Relaxed structures from a DFT study of Co(PF3)4 adsorbed on Si-terminated CoSi2(111)

They can include metastable forms and reference structures, such as a clean host or a free molecule. Learned potentials proposed many of the starting structures, and made any amorphous part.

A slab (Co49F12P4Si96), relaxed in rev-vdW-DF2 with the first 72 atoms held:
161
Lattice="13.1029 0 0 -6.5515 11.3475 0 0 0 30" pbc="T T F"
Si 4.368 0 6
Si 10.919 0 6
Si 1.092 1.891 6
Si 7.643 1.891 6
Si -2.184 3.783 6
Si 4.368 3.783 6
Si 1.092 5.674 6
Si 7.643 5.674 6
Si -2.184 7.565 6
Si 4.368 7.565 6
Si -5.46 9.456 6
Si 1.092 9.456 6
Co 2.184 0 6.772
Co 8.735 0 6.772
Co -1.092 1.891 6.772
Co 5.46 1.891 6.772
Co 2.184 3.783 6.772
Co 8.735 3.783 6.772
Co -1.092 5.674 6.772
Co 5.459 5.674 6.772
Co -4.368 7.565 6.772
Co 2.184 7.565 6.772
Co -1.092 9.456 6.772
Co 5.459 9.456 6.772
Si 0 0 7.544
Si 6.551 0 7.544
Si 3.276 1.891 7.544
Si 9.827 1.891 7.544
Si 0 3.783 7.544
Si 6.551 3.783 7.544
Si -3.276 5.674 7.544
Si 3.276 5.674 7.544
Si 0 7.565 7.544
Si 6.551 7.565 7.544
Si -3.276 9.456 7.544
Si 3.276 9.456 7.544
Si 2.184 0 9.088
Si 8.735 0 9.088
Si -1.092 1.891 9.088
Si 5.46 1.891 9.088
Si 2.184 3.783 9.088
Si 8.735 3.783 9.088
Si -1.092 5.674 9.088
Si 5.459 5.674 9.088
Si -4.368 7.565 9.088
Si 2.184 7.565 9.088
Si -1.092 9.456 9.088
Si 5.459 9.456 9.088
Co 0 0 9.861
Co 6.551 0 9.861
Co 3.276 1.891 9.861
Co 9.827 1.891 9.861
Co 0 3.783 9.861
Co 6.551 3.783 9.861
Co -3.276 5.674 9.861
Co 3.276 5.674 9.861
Co 0 7.565 9.861
Co 6.551 7.565 9.861
Co -3.276 9.456 9.861
Co 3.276 9.456 9.861
Si 4.368 0 10.633
Si 10.919 0 10.633
Si 1.092 1.891 10.633
Si 7.643 1.891 10.633
Si -2.184 3.783 10.633
Si 4.368 3.783 10.633
Si 1.092 5.674 10.633
Si 7.643 5.674 10.633
Si -2.184 7.565 10.633
Si 4.368 7.565 10.633
Si -5.46 9.456 10.633
Si 1.092 9.456 10.633
Si 3.241 1.882 12.189
Si 9.824 1.885 12.176
Si -0.003 3.781 12.186
Si 6.542 3.775 12.186
Si -3.274 5.674 12.185
Si 3.272 5.666 12.182
Si 6.564 7.532 12.189
Si 0.011 7.587 12.188
Si -3.28 9.449 12.183
Si 3.277 9.445 12.185
Si -0.014 11.343 12.184
Si 6.552 11.331 12.184
Co 7.635 1.883 12.931
Co 4.35 3.775 12.932
Co 10.916 3.781 12.933
Co 1.094 5.68 12.932
Co 4.369 7.546 12.932
Co -2.18 7.573 12.937
Co 7.649 9.436 12.937
Co -2.203 11.337 12.937
Co 4.369 11.338 12.931
Co 1.058 1.882 12.96
Co 7.657 5.642 12.96
Co 1.104 9.482 12.959
Si 8.75 0.021 13.742
Si 5.432 1.884 13.696
Si 11.983 1.888 13.742
Si 2.164 3.777 13.715
Si 8.743 3.754 13.741
Si -1.084 5.691 13.698
Si 5.463 5.653 13.713
Si 8.742 7.545 13.728
Si 2.188 7.576 13.715
Si 5.47 9.43 13.696
Si -1.085 9.466 13.727
Si -4.387 11.339 13.726
Si 7.57 1.88 15.222
Si -2.164 3.832 15.228
Si 4.318 3.775 15.249
Si 4.389 7.525 15.249
Si 4.408 11.286 15.222
Si 0.981 1.877 15.284
Si 7.701 5.577 15.285
Si 1.107 5.714 15.25
Si -2.16 7.604 15.258
Si 7.668 9.41 15.257
Si 1.142 9.559 15.286
Si -2.232 11.341 15.257
Co 2.118 0.002 16.028
Co 5.401 1.88 15.982
Co 2.117 3.766 16.01
Co 5.494 5.624 16.009
Co -1.077 5.713 15.981
Co 8.761 7.495 16.03
Co 2.2 7.622 16.007
Co 5.489 9.405 15.982
Co -1.049 9.506 16.026
Co 8.866 0.22 16.105
Co 11.769 1.881 16.103
Co 8.842 3.563 16.103
Si -0.064 3.764 16.649
Si 6.602 0.045 16.715
Si 13.037 0.009 16.713
Si 3.234 1.887 16.706
Si 6.577 3.734 16.652
Si 9.839 5.592 16.711
Si 3.269 5.669 16.695
Si 6.568 7.526 16.706
Si 0.012 7.585 16.7
Si -3.276 9.448 16.709
Si 3.294 9.506 16.654
Si 9.832 1.897 17.529
F 6.76 2.271 19.291
F -1.407 4.366 19.283
F 4.486 10.397 19.289
F -0.149 2.337 19.519
F 7.885 4.379 19.515
F 2.099 10.323 19.519
P 8.011 2.892 20.043
P -1.499 2.977 20.042
P 3.328 11.173 20.044
Co 9.832 1.899 20.138
F 7.262 3.146 21.421
F -0.906 3.504 21.419
F 3.483 10.397 21.422
P 9.833 1.9 22.242
F 8.691 1.135 23.006
F 11.066 1.293 23.006
F 9.741 3.27 23.006

A slab (Co49F12P4Si96), relaxed in rev-vdW-DF2 with the first 72 atoms held:
161
Lattice="13.1029 0 0 -6.5515 11.3475 0 0 0 30" pbc="T T F"
Si 4.368 0 6
Si 10.919 0 6
Si 1.092 1.891 6
Si 7.643 1.891 6
Si -2.184 3.783 6
Si 4.368 3.783 6
Si 1.092 5.674 6
Si 7.643 5.674 6
Si -2.184 7.565 6
Si 4.368 7.565 6
Si -5.46 9.456 6
Si 1.092 9.456 6
Co 2.184 0 6.772
Co 8.735 0 6.772
Co -1.092 1.891 6.772
Co 5.46 1.891 6.772
Co 2.184 3.783 6.772
Co 8.735 3.783 6.772
Co -1.092 5.674 6.772
Co 5.459 5.674 6.772
Co -4.368 7.565 6.772
Co 2.184 7.565 6.772
Co -1.092 9.456 6.772
Co 5.459 9.456 6.772
Si 0 0 7.544
Si 6.551 0 7.544
Si 3.276 1.891 7.544
Si 9.827 1.891 7.544
Si 0 3.783 7.544
Si 6.551 3.783 7.544
Si -3.276 5.674 7.544
Si 3.276 5.674 7.544
Si 0 7.565 7.544
Si 6.551 7.565 7.544
Si -3.276 9.456 7.544
Si 3.276 9.456 7.544
Si 2.184 0 9.088
Si 8.735 0 9.088
Si -1.092 1.891 9.088
Si 5.46 1.891 9.088
Si 2.184 3.783 9.088
Si 8.735 3.783 9.088
Si -1.092 5.674 9.088
Si 5.459 5.674 9.088
Si -4.368 7.565 9.088
Si 2.184 7.565 9.088
Si -1.092 9.456 9.088
Si 5.459 9.456 9.088
Co 0 0 9.861
Co 6.551 0 9.861
Co 3.276 1.891 9.861
Co 9.827 1.891 9.861
Co 0 3.783 9.861
Co 6.551 3.783 9.861
Co -3.276 5.674 9.861
Co 3.276 5.674 9.861
Co 0 7.565 9.861
Co 6.551 7.565 9.861
Co -3.276 9.456 9.861
Co 3.276 9.456 9.861
Si 4.368 0 10.633
Si 10.919 0 10.633
Si 1.092 1.891 10.633
Si 7.643 1.891 10.633
Si -2.184 3.783 10.633
Si 4.368 3.783 10.633
Si 1.092 5.674 10.633
Si 7.643 5.674 10.633
Si -2.184 7.565 10.633
Si 4.368 7.565 10.633
Si -5.46 9.456 10.633
Si 1.092 9.456 10.633
Si 6.554 0 12.185
Si 3.289 1.858 12.189
Si 9.838 1.913 12.188
Si 0.002 3.771 12.185
Si 6.547 3.775 12.183
Si 3.277 5.657 12.184
Si 9.813 5.668 12.184
Si -0.003 7.558 12.176
Si 6.517 7.555 12.189
Si -3.285 9.448 12.186
Si 3.273 9.454 12.186
Si 6.548 11.339 12.182
Co 10.921 0.005 12.933
Co 1.094 1.872 12.932
Co 7.647 1.899 12.937
Co 4.374 3.762 12.937
Co 1.093 5.664 12.931
Co 7.625 5.663 12.937
Co -2.192 7.557 12.931
Co 7.626 9.448 12.932
Co 1.089 9.454 12.933
Co -2.171 3.808 12.959
Co 4.334 7.556 12.96
Co -2.17 11.315 12.96
Si 8.744 0.017 13.698
Si -1.088 1.902 13.715
Si 5.467 1.871 13.728
Si 2.194 3.756 13.695
Si 8.743 3.792 13.727
Si -1.077 5.694 13.742
Si 5.44 5.665 13.726
Si 2.156 7.562 13.742
Si 8.708 7.557 13.696
Si -1.084 9.427 13.742
Si 5.44 9.45 13.715
Si -4.364 11.327 13.713
Si 1.114 1.85 15.249
Si 1.133 5.612 15.222
Si -2.256 7.553 15.222
Si 7.595 9.448 15.249
Si 1.113 9.505 15.228
Si 10.935 0.039 15.25
Si 7.668 1.929 15.258
Si 4.393 3.735 15.257
Si -2.133 3.885 15.286
Si 7.596 5.667 15.257
Si 4.257 7.55 15.284
Si -2.125 11.25 15.285
Co 8.751 0.038 15.981
Co 5.486 1.82 16.03
Co -1.075 1.948 16.007
Co 2.214 3.731 15.981
Co 8.779 3.831 16.026
Co 5.395 5.675 16.028
Co 8.677 7.553 15.982
Co 5.394 9.439 16.011
Co -4.332 11.297 16.009
Co -0.961 5.893 16.106
Co 1.943 7.554 16.103
Co -0.984 9.236 16.103
Si 3.213 9.437 16.649
Si 3.293 1.852 16.706
Si 9.84 1.911 16.7
Si 0.019 3.832 16.653
Si 6.552 3.773 16.709
Si -3.224 5.718 16.715
Si 3.211 5.682 16.713
Si 6.511 7.56 16.706
Si -3.25 9.407 16.653
Si 0.012 11.265 16.712
Si 6.545 11.342 16.695
Si 0.007 7.568 17.528
F 1.221 4.72 19.287
F -3.062 7.939 19.289
F 1.87 10.037 19.285
F -1.166 4.641 19.519
F 3.131 8.009 19.518
F -1.938 10.046 19.518
P 0.061 5.493 20.043
P -1.812 8.558 20.044
P 1.78 8.646 20.042
Co 0.009 7.566 20.138
F 0.22 4.718 21.42
F -2.562 8.809 21.422
F 2.373 9.172 21.419
P 0.011 7.566 22.242
F -1.129 6.799 23.006
F 1.245 6.962 23.005
F -0.083 8.936 23.006

A slab (Co49F12P4Si96), relaxed in rev-vdW-DF2 with the first 72 atoms held:
161
Lattice="13.1029 0 0 -6.5515 11.3475 0 0 0 30" pbc="T T F"
Si 4.368 0 6
Si 10.919 0 6
Si 1.092 1.891 6
Si 7.643 1.891 6
Si -2.184 3.783 6
Si 4.368 3.783 6
Si 1.092 5.674 6
Si 7.643 5.674 6
Si -2.184 7.565 6
Si 4.368 7.565 6
Si -5.46 9.456 6
Si 1.092 9.456 6
Co 2.184 0 6.772
Co 8.735 0 6.772
Co -1.092 1.891 6.772
Co 5.46 1.891 6.772
Co 2.184 3.783 6.772
Co 8.735 3.783 6.772
Co -1.092 5.674 6.772
Co 5.459 5.674 6.772
Co -4.368 7.565 6.772
Co 2.184 7.565 6.772
Co -1.092 9.456 6.772
Co 5.459 9.456 6.772
Si 0 0 7.544
Si 6.551 0 7.544
Si 3.276 1.891 7.544
Si 9.827 1.891 7.544
Si 0 3.783 7.544
Si 6.551 3.783 7.544
Si -3.276 5.674 7.544
Si 3.276 5.674 7.544
Si 0 7.565 7.544
Si 6.551 7.565 7.544
Si -3.276 9.456 7.544
Si 3.276 9.456 7.544
Si 2.184 0 9.088
Si 8.735 0 9.088
Si -1.092 1.891 9.088
Si 5.46 1.891 9.088
Si 2.184 3.783 9.088
Si 8.735 3.783 9.088
Si -1.092 5.674 9.088
Si 5.459 5.674 9.088
Si -4.368 7.565 9.088
Si 2.184 7.565 9.088
Si -1.092 9.456 9.088
Si 5.459 9.456 9.088
Co 0 0 9.861
Co 6.551 0 9.861
Co 3.276 1.891 9.861
Co 9.827 1.891 9.861
Co 0 3.783 9.861
Co 6.551 3.783 9.861
Co -3.276 5.674 9.861
Co 3.276 5.674 9.861
Co 0 7.565 9.861
Co 6.551 7.565 9.861
Co -3.276 9.456 9.861
Co 3.276 9.456 9.861
Si 4.368 0 10.633
Si 10.919 0 10.633
Si 1.092 1.891 10.633
Si 7.643 1.891 10.633
Si -2.184 3.783 10.633
Si 4.368 3.783 10.633
Si 1.092 5.674 10.633
Si 7.643 5.674 10.633
Si -2.184 7.565 10.633
Si 4.368 7.565 10.633
Si -5.46 9.456 10.633
Si 1.092 9.456 10.633
Si 3.273 1.879 12.186
Si 9.817 1.887 12.185
Si -0.004 3.776 12.176
Si 6.516 3.777 12.189
Si 3.275 5.675 12.185
Si 9.813 5.666 12.184
Si 0 7.561 12.186
Si 6.547 7.557 12.183
Si -3.267 9.422 12.189
Si 3.289 9.476 12.188
Si -0.005 11.34 12.182
Si 6.554 11.333 12.184
Co 1.089 1.88 12.931
Co 7.626 1.883 12.932
Co 10.911 3.779 12.931
Co 1.092 5.67 12.933
Co 7.623 5.668 12.937
Co 4.373 7.572 12.937
Co 7.644 9.434 12.937
Co 1.096 9.461 12.933
Co -2.182 11.328 12.932
Co 10.935 0.023 12.959
Co 4.333 3.778 12.96
Co -2.175 7.531 12.96
Si 8.742 0.009 13.714
Si -1.081 1.914 13.742
Si 5.44 1.883 13.713
Si 2.155 3.775 13.742
Si 8.707 3.778 13.695
Si -1.081 5.648 13.742
Si 5.439 5.669 13.728
Si 8.737 7.544 13.726
Si 2.194 7.58 13.699
Si -1.087 9.436 13.715
Si 5.464 9.467 13.727
Si -4.361 11.32 13.696
Si 1.119 1.822 15.222
Si 7.597 1.89 15.249
Si 10.846 3.787 15.222
Si 1.125 5.716 15.228
Si -2.166 11.301 15.249
Si 10.983 0.094 15.286
Si 4.255 3.784 15.285
Si 7.59 5.671 15.257
Si -2.141 7.461 15.284
Si 4.389 7.605 15.258
Si 7.662 9.412 15.257
Si 1.118 9.489 15.25
Co 8.777 0.042 16.007
Co 5.399 1.896 16.009
Co 8.676 3.783 15.981
Co 5.386 5.66 16.03
Co -4.334 7.509 16.028
Co 2.21 7.597 15.981
Co -1.073 9.39 16.011
Co 5.481 9.518 16.026
Co -4.349 11.291 15.982
Co -0.968 2.114 16.105
Co 1.94 3.765 16.103
Co -0.981 5.46 16.103
Si 0.015 7.501 16.649
Si 0.013 0.066 16.715
Si 3.22 1.889 16.653
Si 9.861 1.932 16.653
Si 6.509 3.777 16.706
Si -3.235 5.621 16.712
Si 3.199 5.643 16.712
Si 6.544 7.56 16.709
Si -3.259 9.418 16.706
Si 3.287 9.477 16.7
Si -0.001 11.339 16.695
Si 0 3.789 17.528
F 1.853 1.316 19.29
F 10.029 3.419 19.285
F 1.2 6.641 19.284
F 11.152 1.311 19.518
F 3.118 3.342 19.517
F -1.187 6.712 19.519
P 1.766 2.709 20.043
P 11.278 2.8 20.042
P 0.044 5.864 20.042
Co -0.003 3.791 20.138
F 2.358 2.186 21.422
F 10.526 2.55 21.419
F 0.202 6.641 21.419
P -0.005 3.791 22.242
F -0.099 2.421 23.006
F 1.229 4.396 23.006
F -1.145 4.558 23.004

A slab (Co49F12P4Si96), relaxed in rev-vdW-DF2 with the first 72 atoms held:
161
Lattice="13.1029 0 0 -6.5515 11.3475 0 0 0 30" pbc="T T F"
Si 4.368 0 6
Si 10.919 0 6
Si 1.092 1.891 6
Si 7.643 1.891 6
Si -2.184 3.783 6
Si 4.368 3.783 6
Si 1.092 5.674 6
Si 7.643 5.674 6
Si -2.184 7.565 6
Si 4.368 7.565 6
Si -5.46 9.456 6
Si 1.092 9.456 6
Co 2.184 0 6.772
Co 8.735 0 6.772
Co -1.092 1.891 6.772
Co 5.46 1.891 6.772
Co 2.184 3.783 6.772
Co 8.735 3.783 6.772
Co -1.092 5.674 6.772
Co 5.459 5.674 6.772
Co -4.368 7.565 6.772
Co 2.184 7.565 6.772
Co -1.092 9.456 6.772
Co 5.459 9.456 6.772
Si 0 0 7.544
Si 6.551 0 7.544
Si 3.276 1.891 7.544
Si 9.827 1.891 7.544
Si 0 3.783 7.544
Si 6.551 3.783 7.544
Si -3.276 5.674 7.544
Si 3.276 5.674 7.544
Si 0 7.565 7.544
Si 6.551 7.565 7.544
Si -3.276 9.456 7.544
Si 3.276 9.456 7.544
Si 2.184 0 9.088
Si 8.735 0 9.088
Si -1.092 1.891 9.088
Si 5.46 1.891 9.088
Si 2.184 3.783 9.088
Si 8.735 3.783 9.088
Si -1.092 5.674 9.088
Si 5.459 5.674 9.088
Si -4.368 7.565 9.088
Si 2.184 7.565 9.088
Si -1.092 9.456 9.088
Si 5.459 9.456 9.088
Co 0 0 9.861
Co 6.551 0 9.861
Co 3.276 1.891 9.861
Co 9.827 1.891 9.861
Co 0 3.783 9.861
Co 6.551 3.783 9.861
Co -3.276 5.674 9.861
Co 3.276 5.674 9.861
Co 0 7.565 9.861
Co 6.551 7.565 9.861
Co -3.276 9.456 9.861
Co 3.276 9.456 9.861
Si 4.368 0 10.633
Si 10.919 0 10.633
Si 1.092 1.891 10.633
Si 7.643 1.891 10.633
Si -2.184 3.783 10.633
Si 4.368 3.783 10.633
Si 1.092 5.674 10.633
Si 7.643 5.674 10.633
Si -2.184 7.565 10.633
Si 4.368 7.565 10.633
Si -5.46 9.456 10.633
Si 1.092 9.456 10.633
Si 6.561 0.013 12.185
Si 3.274 1.888 12.183
Si 9.828 1.881 12.187
Si -0.002 3.774 12.184
Si 6.54 3.78 12.186
Si 3.242 5.667 12.191
Si 9.823 5.666 12.172
Si -0.003 7.559 12.184
Si 6.541 7.555 12.186
Si 3.274 9.445 12.183
Si -3.275 9.45 12.187
Si 6.561 11.322 12.187
Co 4.371 0.005 12.934
Co 1.095 1.88 12.931
Co 7.65 1.908 12.95
Co 4.352 3.778 12.939
Co 10.92 3.776 12.936
Co 7.636 5.667 12.939
Co -2.183 7.557 12.938
Co 4.352 7.554 12.939
Co 1.095 9.453 12.931
Co 4.37 11.328 12.933
Co 1.058 5.667 12.964
Co 7.648 9.43 12.951
Si 8.738 0.004 13.707
Si 5.464 1.901 13.72
Si 12.02 1.867 13.692
Si 2.167 3.778 13.725
Si 8.745 3.796 13.729
Si 5.435 5.668 13.712
Si 8.742 7.544 13.729
Si 2.166 7.556 13.727
Si 5.461 9.434 13.72
Si -1.083 9.469 13.694
Si -4.365 11.333 13.709
Si -1.12 5.668 13.752
Si 1.111 1.862 15.248
Si -2.144 3.727 15.229
Si 7.579 5.671 15.24
Si -2.152 7.6 15.236
Si 1.108 9.479 15.249
Si 4.388 11.301 15.249
Si 4.393 0.039 15.25
Si 7.677 1.972 15.272
Si 4.325 3.782 15.259
Si 0.984 5.668 15.292
Si 4.321 7.557 15.259
Si 7.671 9.374 15.27
Co 8.744 0.039 15.996
Co -1.063 1.84 15.977
Co 5.493 1.934 16.022
Co 2.126 3.79 16.026
Co 5.406 5.668 16.008
Co 2.118 7.546 16.028
Co 5.485 9.406 16.025
Co -1.067 9.489 15.976
Co -4.356 11.299 16.002
Co 8.842 3.952 16.072
Co -1.316 5.659 16.122
Co 8.824 7.399 16.07
Si 9.844 1.914 16.607
Si -3.261 9.418 16.604
Si 6.561 0.018 16.697
Si 3.271 1.886 16.701
Si -0.055 3.783 16.715
Si 6.589 3.822 16.698
Si 3.235 5.669 16.714
Si -0.066 7.543 16.713
Si 6.58 7.516 16.698
Si 3.264 9.449 16.701
Si 6.565 11.311 16.703
Si 9.773 5.678 17.442
F 10.869 2.777 19.209
F -2.239 8.575 19.21
F 8.457 2.739 19.367
F -4.65 8.608 19.368
P 9.687 3.593 19.853
F 6.49 5.652 19.925
Co 9.653 5.675 19.946
P -3.419 7.757 19.855
P 7.769 5.672 20.854
F -0.703 4.487 21.047
F -0.704 6.863 21.047
P -1.739 5.675 21.155
F 9.791 2.94 21.29
F -3.316 8.41 21.292
F 7.346 4.488 21.81
F 7.329 6.87 21.783
F -1.895 5.675 22.725
